Relaxed structures from a DFT study of the Si vacancy at the Frank partial of interstitial type in Si (Fd-3m)

They can include metastable forms and reference structures, such as a clean host or a free molecule. Learned potentials proposed many of the starting structures, and made any amorphous part.

The defect in the dipole's cell (Si623, charge -1, net moment 1 μB), relaxed in r2SCAN:
623
Lattice="20.0514 -20.3168 -0.0005 20.2121 20.3168 -0.0013 0 0 15.3992" pbc="T T T"
Si 25.362 -12.389 0.016
Si 25.381 -10.044 0.05
Si 18.664 -9.748 0.019
Si 14.127 -9.156 0.007
Si 20.912 -9 0.036
Si 14.142 -6.765 0.043
Si 25.589 6.773 0.023
Si 18.803 9.027 0.031
Si 21.054 9.774 0.01
Si 14.335 12.409 0.013
Si 27.665 -9.511 0.089
Si 27.664 -7.126 0.099
Si 20.94 -6.648 0.07
Si 29.923 -6.537 0.102
Si 23.22 -5.958 0.085
Si 16.378 -5.891 0.064
Si 29.944 -4.134 0.132
Si 23.272 -3.582 0.117
Si 16.392 -3.511 0.112
Si 25.565 -2.874 0.133
Si 11.802 -2.811 0.118
Si 18.673 -2.732 0.117
Si 21.061 2.752 0.111
Si 27.982 2.814 0.081
Si 23.346 3.527 0.093
Si 16.462 3.607 0.129
Si 23.35 5.908 0.052
Si 16.504 5.984 0.09
Si 9.781 6.562 0.124
Si 18.784 6.674 0.068
Si 12.046 7.147 0.11
Si 12.042 9.53 0.089
Si 14.326 10.064 0.051
Si 25.614 -0.457 0.214
Si 18.727 -0.36 0.179
Si 21.007 0.38 0.169
Si 14.173 2.897 0.159
Si 9.759 4.165 0.172
Si 27.91 0.304 0.305
Si 14.177 0.476 0.272
Si 11.913 -0.293 0.424
Si 8.289 -1.337 1.475
Si 31.452 1.389 1.456
Si 6.001 -1.138 1.602
Si 33.759 -1.082 1.717
Si 5.932 1.124 1.658
Si 33.724 1.184 1.685
Si 3.819 1.955 1.745
Si 37.748 1.987 1.728
Si 22.064 18.354 1.734
Si 19.692 -19.14 1.751
Si 6.386 -4.772 1.838
Si 8.503 -3.633 1.839
Si 35.854 -1.934 1.758
Si 22.123 16.011 1.834
Si 19.912 19.165 1.754
Si 24.117 -16.063 1.873
Si 17.574 -15.989 1.858
Si 19.767 -15.201 1.868
Si 26.445 -13.251 1.94
Si 13.1 -13.189 1.88
Si 19.763 -12.868 1.904
Si 15.28 -12.216 1.897
Si 21.997 -12.141 1.921
Si 15.286 -9.861 1.929
Si 10.817 -9.569 1.895
Si 17.514 -9.007 1.947
Si 10.861 -7.19 1.889
Si 33.338 -4.728 1.903
Si 35.629 -4.233 1.875
Si 31.234 3.668 1.864
Si 6.362 4.739 1.898
Si 33.337 4.807 1.858
Si 28.881 7.177 1.86
Si 22.205 9.031 1.937
Si 28.91 9.567 1.877
Si 24.436 9.882 1.915
Si 17.702 12.17 1.909
Si 24.436 12.242 1.882
Si 19.939 12.89 1.893
Si 26.621 13.216 1.862
Si 13.256 13.264 1.942
Si 19.927 15.223 1.852
Si 28.745 -10.436 2.018
Si 22.021 -9.805 1.958
Si 24.295 -9.177 1.977
Si 31.003 -7.481 2.016
Si 24.319 -6.813 2.008
Si 17.532 -6.646 1.984
Si 26.599 -6.194 2.028
Si 12.983 -6.026 1.971
Si 19.795 -5.872 1.998
Si 12.972 -3.59 2.033
Si 19.831 -3.508 2.035
Si 22.123 -2.78 2.044
Si 15.234 -2.731 2.044
Si 24.513 2.748 2.018
Si 19.901 3.532 2.031
Si 26.783 3.6 1.992
Si 19.929 5.897 1.995
Si 26.75 6.035 1.951
Si 13.114 6.21 2.037
Si 22.195 6.668 1.973
Si 15.395 6.831 2.012
Si 8.698 7.5 2.033
Si 15.414 9.196 1.977
Si 17.688 9.831 1.951
Si 10.959 10.453 2.015
Si 26.641 -3.786 2.055
Si 28.918 -3.141 2.097
Si 22.17 -0.403 2.088
Si 17.58 0.426 2.11
Si 24.454 0.351 2.116
Si 17.609 2.803 2.055
Si 10.795 3.157 2.132
Si 13.076 3.802 2.075
Si 15.311 -0.336 2.169
Si 28.849 -0.703 2.349
Si 10.868 0.719 2.427
Si 8.809 -0.064 3.338
Si 30.88 0.083 3.282
Si 5.02 -1.931 3.549
Si 32.543 -1.575 3.617
Si 7.125 1.595 3.584
Si 34.669 1.96 3.636
Si 20.717 -18.344 3.689
Si 2.862 -1.16 3.652
Si 36.841 -1.133 3.687
Si 2.809 1.155 3.668
Si 36.812 1.181 3.682
Si 18.923 18.36 3.698
Si 20.835 -16.002 3.787
Si 23.052 -15.266 3.803
Si 16.481 -15.215 3.785
Si 23.083 -12.951 3.843
Si 16.443 -12.895 3.819
Si 18.654 -12.091 3.832
Si 11.964 -10.225 3.822
Si 9.711 -6.54 3.804
Si 5.181 -4.222 3.756
Si 9.726 -4.148 3.789
Si 32.254 -3.864 3.818
Si 7.443 3.878 3.82
Si 29.983 4.172 3.788
Si 34.527 4.251 3.78
Si 30.004 6.558 3.802
Si 32.134 7.729 3.804
Si 25.594 9.172 3.844
Si 27.759 10.232 3.806
Si 21.053 12.115 3.822
Si 27.793 12.601 3.79
Si 23.268 12.918 3.805
Si 16.617 12.965 3.84
Si 23.223 15.241 3.765
Si 16.644 15.279 3.802
Si 18.859 16.017 3.779
Si 25.362 -12.392 3.867
Si 25.379 -10.048 3.9
Si 18.659 -9.751 3.869
Si 27.663 -9.518 3.94
Si 14.125 -9.157 3.856
Si 20.907 -9.004 3.885
Si 14.142 -6.766 3.892
Si 20.933 -6.653 3.92
Si 23.211 -5.966 3.936
Si 16.377 -5.892 3.913
Si 27.918 2.821 3.944
Si 23.345 3.528 3.94
Si 23.349 5.91 3.9
Si 16.505 5.984 3.94
Si 18.786 6.675 3.917
Si 25.587 6.779 3.874
Si 18.804 9.028 3.88
Si 12.042 9.527 3.937
Si 21.056 9.773 3.861
Si 14.327 10.059 3.902
Si 14.338 12.403 3.867
Si 27.66 -7.136 3.951
Si 29.924 -6.552 3.957
Si 29.942 -4.155 3.993
Si 23.257 -3.59 3.969
Si 16.392 -3.512 3.96
Si 25.544 -2.884 3.989
Si 11.801 -2.81 3.969
Si 18.673 -2.732 3.964
Si 18.73 -0.36 4.021
Si 21.012 0.381 4.007
Si 21.06 2.754 3.957
Si 14.174 2.898 4.009
Si 16.463 3.608 3.979
Si 9.758 4.163 4.021
Si 9.779 6.561 3.973
Si 12.045 7.144 3.958
Si 25.542 -0.46 4.088
Si 14.177 0.476 4.121
Si 27.803 0.3 4.204
Si 11.913 -0.293 4.273
Si 8.283 -1.338 5.325
Si 31.382 1.356 5.281
Si 5.994 -1.138 5.454
Si 5.915 1.124 5.516
Si 33.661 1.16 5.514
Si 19.726 -19.143 5.63
Si 35.83 -1.935 5.607
Si 33.72 -1.102 5.56
Si 3.796 1.951 5.608
Si 37.793 1.986 5.627
Si 22.075 18.351 5.594
Si 19.928 19.162 5.622
Si 24.117 -16.068 5.725
Si 17.567 -15.988 5.704
Si 19.761 -15.202 5.716
Si 13.089 -13.2 5.727
Si 15.271 -12.224 5.745
Si 10.818 -9.574 5.746
Si 10.861 -7.194 5.74
Si 6.386 -4.779 5.692
Si 33.33 -4.725 5.748
Si 35.623 -4.237 5.722
Si 8.5 -3.634 5.691
Si 31.203 3.645 5.686
Si 6.361 4.736 5.748
Si 33.314 4.792 5.705
Si 28.855 7.208 5.738
Si 28.899 9.585 5.74
Si 24.436 12.241 5.736
Si 19.942 12.887 5.746
Si 26.625 13.207 5.719
Si 19.935 15.219 5.708
Si 22.13 16.008 5.687
Si 26.443 -13.255 5.791
Si 19.76 -12.87 5.754
Si 21.993 -12.144 5.77
Si 15.28 -9.868 5.779
Si 22.016 -9.808 5.807
Si 24.291 -9.182 5.827
Si 17.509 -9.013 5.797
Si 17.526 -6.652 5.834
Si 12.983 -6.028 5.821
Si 19.788 -5.878 5.848
Si 19.931 5.899 5.846
Si 26.736 6.039 5.808
Si 22.198 6.668 5.826
Si 22.206 9.031 5.79
Si 15.415 9.195 5.83
Si 17.691 9.824 5.806
Si 24.438 9.882 5.77
Si 17.707 12.161 5.769
Si 13.253 13.265 5.79
Si 28.744 -10.442 5.869
Si 31.003 -7.496 5.868
Si 24.312 -6.819 5.858
Si 26.592 -6.204 5.879
Si 26.628 -3.798 5.906
Si 12.973 -3.591 5.883
Si 19.822 -3.514 5.886
Si 28.905 -3.156 5.947
Si 22.109 -2.785 5.897
Si 15.235 -2.732 5.893
Si 22.134 -0.408 5.946
Si 24.486 2.746 5.878
Si 17.612 2.803 5.905
Si 19.905 3.533 5.883
Si 26.748 3.601 5.862
Si 13.076 3.802 5.925
Si 13.114 6.21 5.887
Si 15.396 6.831 5.863
Si 8.696 7.495 5.884
Si 10.959 10.443 5.865
Si 15.313 -0.336 6.016
Si 24.399 0.348 5.985
Si 17.584 0.426 5.956
Si 10.796 3.157 5.981
Si 28.818 -0.718 6.2
Si 10.872 0.718 6.275
Si 30.846 0.086 7.138
Si 8.815 -0.065 7.183
Si 5.021 -1.929 7.404
Si 7.135 1.596 7.426
Si 32.512 -1.57 7.474
Si 2.864 -1.159 7.513
Si 36.815 -1.134 7.538
Si 2.792 1.155 7.545
Si 36.755 1.18 7.534
Si 34.595 1.943 7.487
Si 18.904 18.364 7.549
Si 20.694 -18.346 7.584
Si 20.829 -16.005 7.637
Si 16.47 -15.224 7.63
Si 5.179 -4.22 7.607
Si 9.728 -4.15 7.638
Si 29.982 4.152 7.633
Si 34.514 4.238 7.621
Si 23.221 15.242 7.621
Si 18.855 16.02 7.627
Si 23.047 -15.268 7.652
Si 23.079 -12.954 7.693
Si 16.435 -12.903 7.666
Si 25.358 -12.396 7.717
Si 18.647 -12.097 7.681
Si 11.964 -10.234 7.673
Si 18.654 -9.757 7.718
Si 14.123 -9.162 7.707
Si 20.902 -9.009 7.735
Si 14.141 -6.769 7.743
Si 9.712 -6.543 7.655
Si 32.245 -3.863 7.667
Si 7.445 3.879 7.669
Si 30.006 6.542 7.651
Si 25.589 6.777 7.738
Si 32.133 7.718 7.656
Si 18.804 9.028 7.736
Si 25.596 9.17 7.701
Si 21.055 9.773 7.713
Si 27.764 10.221 7.682
Si 21.052 12.115 7.677
Si 14.336 12.41 7.719
Si 27.797 12.593 7.654
Si 23.267 12.919 7.658
Si 16.614 12.97 7.691
Si 16.64 15.284 7.651
Si 25.375 -10.053 7.75
Si 27.66 -9.523 7.79
Si 27.655 -7.142 7.801
Si 20.927 -6.658 7.77
Si 29.92 -6.565 7.803
Si 23.205 -5.973 7.786
Si 16.376 -5.895 7.764
Si 29.935 -4.176 7.836
Si 23.248 -3.596 7.819
Si 16.391 -3.514 7.811
Si 25.532 -2.896 7.84
Si 11.802 -2.811 7.818
Si 18.67 -2.734 7.817
Si 21.057 2.754 7.814
Si 27.912 2.807 7.792
Si 23.342 3.529 7.805
Si 16.464 3.607 7.829
Si 23.35 5.91 7.758
Si 16.505 5.984 7.791
Si 9.78 6.561 7.824
Si 18.785 6.675 7.77
Si 12.046 7.145 7.809
Si 12.042 9.527 7.79
Si 14.326 10.064 7.752
Si 25.512 -0.474 7.934
Si 18.72 -0.361 7.875
Si 20.996 0.381 7.868
Si 14.175 2.898 7.859
Si 9.759 4.163 7.872
Si 27.763 0.278 8.042
Si 14.181 0.476 7.971
Si 11.917 -0.293 8.123
Si 8.294 -1.337 9.173
Si 31.29 1.29 9.174
Si 6.006 -1.137 9.303
Si 33.682 -1.088 9.426
Si 5.939 1.124 9.36
Si 33.579 1.172 9.395
Si 22.059 18.357 9.446
Si 19.633 -19.139 9.507
Si 6.387 -4.772 9.541
Si 8.504 -3.633 9.539
Si 35.798 -1.92 9.462
Si 3.828 1.955 9.451
Si 37.664 1.976 9.524
Si 31.215 3.599 9.513
Si 22.119 16.013 9.539
Si 19.906 19.167 9.475
Si 24.118 -16.063 9.575
Si 17.554 -15.999 9.55
Si 19.751 -15.21 9.563
Si 26.445 -13.252 9.641
Si 13.091 -13.215 9.578
Si 19.752 -12.878 9.603
Si 15.269 -12.23 9.595
Si 21.986 -12.15 9.62
Si 15.281 -9.872 9.629
Si 10.818 -9.579 9.597
Si 17.509 -9.014 9.647
Si 10.862 -7.197 9.59
Si 33.326 -4.71 9.599
Si 35.617 -4.224 9.568
Si 6.363 4.739 9.598
Si 33.315 4.773 9.555
Si 28.898 7.144 9.626
Si 22.205 9.031 9.641
Si 28.918 9.543 9.609
Si 24.435 9.883 9.621
Si 17.7 12.173 9.625
Si 24.436 12.242 9.586
Si 19.937 12.893 9.598
Si 26.62 13.217 9.567
Si 13.251 13.277 9.641
Si 19.923 15.226 9.562
Si 28.745 -10.437 9.72
Si 22.011 -9.815 9.657
Si 24.284 -9.19 9.677
Si 31.003 -7.488 9.721
Si 24.304 -6.83 9.708
Si 17.527 -6.652 9.685
Si 26.579 -6.216 9.729
Si 12.983 -6.03 9.671
Si 19.79 -5.878 9.7
Si 12.972 -3.592 9.733
Si 19.825 -3.513 9.738
Si 15.234 -2.732 9.744
Si 24.505 2.742 9.736
Si 19.901 3.532 9.736
Si 26.78 3.592 9.728
Si 19.929 5.896 9.697
Si 26.752 6.025 9.665
Si 13.114 6.211 9.738
Si 22.195 6.667 9.679
Si 15.396 6.832 9.712
Si 8.698 7.499 9.734
Si 15.414 9.197 9.679
Si 17.687 9.833 9.658
Si 10.96 10.449 9.717
Si 26.612 -3.819 9.756
Si 28.88 -3.191 9.777
Si 22.114 -2.783 9.751
Si 22.138 -0.405 9.797
Si 24.405 0.346 9.844
Si 17.582 0.425 9.812
Si 17.61 2.802 9.757
Si 10.797 3.157 9.832
Si 13.077 3.803 9.775
Si 15.312 -0.336 9.869
Si 28.815 -0.779 9.969
Si 10.876 0.719 10.125
Si 8.82 -0.066 11.035
Si 30.696 0.071 11.067
Si 5.025 -1.928 11.248
Si 32.438 -1.525 11.32
Si 7.143 1.596 11.279
Si 20.725 -18.342 11.395
Si 2.869 -1.158 11.354
Si 36.79 -1.117 11.389
Si 2.816 1.155 11.37
Si 36.566 1.187 11.445
Si 18.883 18.376 11.402
Si 20.829 -16.001 11.484
Si 23.047 -15.263 11.502
Si 16.467 -15.242 11.478
Si 16.43 -12.913 11.516
Si 23.082 -12.949 11.542
Si 18.643 -12.102 11.53
Si 11.964 -10.238 11.52
Si 9.712 -6.542 11.504
Si 5.179 -4.218 11.455
Si 9.729 -4.15 11.487
Si 32.257 -3.83 11.518
Si 34.325 1.903 11.479
Si 7.447 3.88 11.519
Si 34.508 4.217 11.48
Si 30.061 6.435 11.546
Si 32.138 7.711 11.507
Si 25.595 9.168 11.547
Si 27.759 10.232 11.517
Si 21.051 12.116 11.524
Si 27.794 12.601 11.495
Si 23.265 12.92 11.506
Si 16.605 12.991 11.547
Si 23.221 15.243 11.466
Si 16.616 15.313 11.514
Si 18.838 16.03 11.481
Si 25.361 -12.39 11.567
Si 25.38 -10.046 11.6
Si 18.655 -9.758 11.568
Si 27.664 -9.514 11.641
Si 14.125 -9.162 11.557
Si 20.904 -9.008 11.585
Si 14.141 -6.77 11.592
Si 20.932 -6.656 11.621
Si 23.211 -5.965 11.636
Si 16.377 -5.894 11.614
Si 27.978 2.779 11.645
Si 30.125 3.993 11.555
Si 23.35 5.907 11.605
Si 16.504 5.984 11.64
Si 18.784 6.674 11.619
Si 25.589 6.773 11.582
Si 18.803 9.027 11.583
Si 12.042 9.53 11.64
Si 21.053 9.774 11.562
Si 14.325 10.066 11.6
Si 14.333 12.411 11.566
Si 27.664 -7.13 11.651
Si 29.926 -6.543 11.656
Si 29.948 -4.146 11.684
Si 23.264 -3.589 11.671
Si 16.391 -3.513 11.661
Si 25.548 -2.875 11.688
Si 11.802 -2.811 11.668
Si 18.672 -2.733 11.667
Si 18.726 -0.361 11.729
Si 21.006 0.38 11.723
Si 21.06 2.752 11.664
Si 14.173 2.898 11.709
Si 23.345 3.526 11.652
Si 16.462 3.607 11.679
Si 9.76 4.165 11.721
Si 9.781 6.563 11.674
Si 12.046 7.146 11.659
Si 25.553 -0.456 11.781
Si 27.857 0.287 11.85
Si 14.179 0.476 11.822
Si 11.916 -0.293 11.974
Si 8.292 -1.338 13.023
Si 6.003 -1.136 13.151
Si 5.936 1.125 13.208
Si 19.695 -19.141 13.307
Si 35.713 -1.836 13.294
Si 33.584 -0.935 13.257
Si 3.823 1.955 13.294
Si 37.75 1.979 13.291
Si 22.071 18.352 13.287
Si 19.924 19.166 13.309
Si 24.117 -16.063 13.422
Si 17.562 -15.995 13.4
Si 19.756 -15.201 13.413
Si 13.126 -13.124 13.434
Si 15.303 -12.191 13.448
Si 10.82 -9.577 13.443
Si 10.864 -7.196 13.437
Si 6.386 -4.772 13.389
Si 33.311 -4.718 13.444
Si 35.58 -4.165 13.423
Si 8.503 -3.634 13.388
Si 32.93 1.42 13.427
Si 31.508 3.506 13.418
Si 6.363 4.739 13.447
Si 33.402 4.898 13.419
Si 28.878 7.175 13.428
Si 28.911 9.564 13.435
Si 24.436 12.242 13.433
Si 19.937 12.893 13.444
Si 26.621 13.216 13.413
Si 19.924 15.226 13.404
Si 22.122 16.01 13.385
Si 26.445 -13.252 13.49
Si 19.76 -12.867 13.451
Si 21.996 -12.137 13.469
Si 15.298 -9.844 13.479
Si 22.025 -9.798 13.506
Si 24.303 -9.164 13.526
Si 17.522 -8.999 13.497
Si 17.535 -6.641 13.535
Si 12.984 -6.029 13.52
Si 19.796 -5.87 13.549
Si 19.929 5.896 13.546
Si 26.753 6.021 13.503
Si 22.195 6.668 13.525
Si 22.204 9.031 13.488
Si 15.413 9.197 13.527
Si 17.688 9.829 13.504
Si 24.435 9.883 13.467
Si 17.701 12.168 13.465
Si 13.249 13.272 13.488
Si 28.745 -10.437 13.569
Si 31 -7.485 13.568
Si 24.336 -6.795 13.556
Si 26.621 -6.162 13.576
Si 26.688 -3.738 13.601
Si 12.973 -3.591 13.582
Si 19.831 -3.507 13.587
Si 28.98 -3.06 13.628
Si 22.12 -2.78 13.598
Si 15.235 -2.732 13.593
Si 24.513 2.741 13.578
Si 17.61 2.802 13.606
Si 19.901 3.532 13.584
Si 26.788 3.579 13.551
Si 13.076 3.803 13.625
Si 13.114 6.211 13.587
Si 15.395 6.832 13.562
Si 8.698 7.499 13.583
Si 10.959 10.451 13.567
Si 22.157 -0.404 13.654
Si 15.312 -0.336 13.719
Si 24.43 0.346 13.687
Si 17.582 0.425 13.662
Si 10.796 3.158 13.681
Si 29.051 -0.564 13.795
Si 10.873 0.719 13.975
Si 31.128 0.245 14.738
Si 8.817 -0.066 14.885
Si 5.023 -1.928 15.098
Si 7.138 1.596 15.128
Si 34.53 1.949 15.094
Si 20.723 -18.341 15.235
Si 32.534 -1.587 15.218
Si 2.867 -1.158 15.202
Si 36.804 -1.123 15.209
Si 2.813 1.156 15.217
Si 36.707 1.188 15.186
Si 18.893 18.369 15.228
Si 20.831 -15.999 15.332
Si 23.049 -15.262 15.35
Si 16.494 -15.218 15.341
Si 5.179 -4.218 15.304
Si 9.728 -4.15 15.336
Si 30.108 4.088 15.284
Si 34.546 4.247 15.335
Si 30.04 6.498 15.322
Si 27.794 12.601 15.341
Si 23.221 15.242 15.315
Si 16.623 15.307 15.332
Si 18.845 16.026 15.323
Si 16.447 -12.895 15.37
Si 23.083 -12.947 15.391
Si 18.657 -12.09 15.383
Si 11.964 -10.223 15.374
Si 9.712 -6.542 15.351
Si 32.255 -3.872 15.38
Si 7.445 3.88 15.369
Si 32.138 7.731 15.356
Si 25.596 9.168 15.392
Si 27.759 10.232 15.357
Si 21.051 12.116 15.371
Si 23.266 12.92 15.354
Si 16.608 12.986 15.38
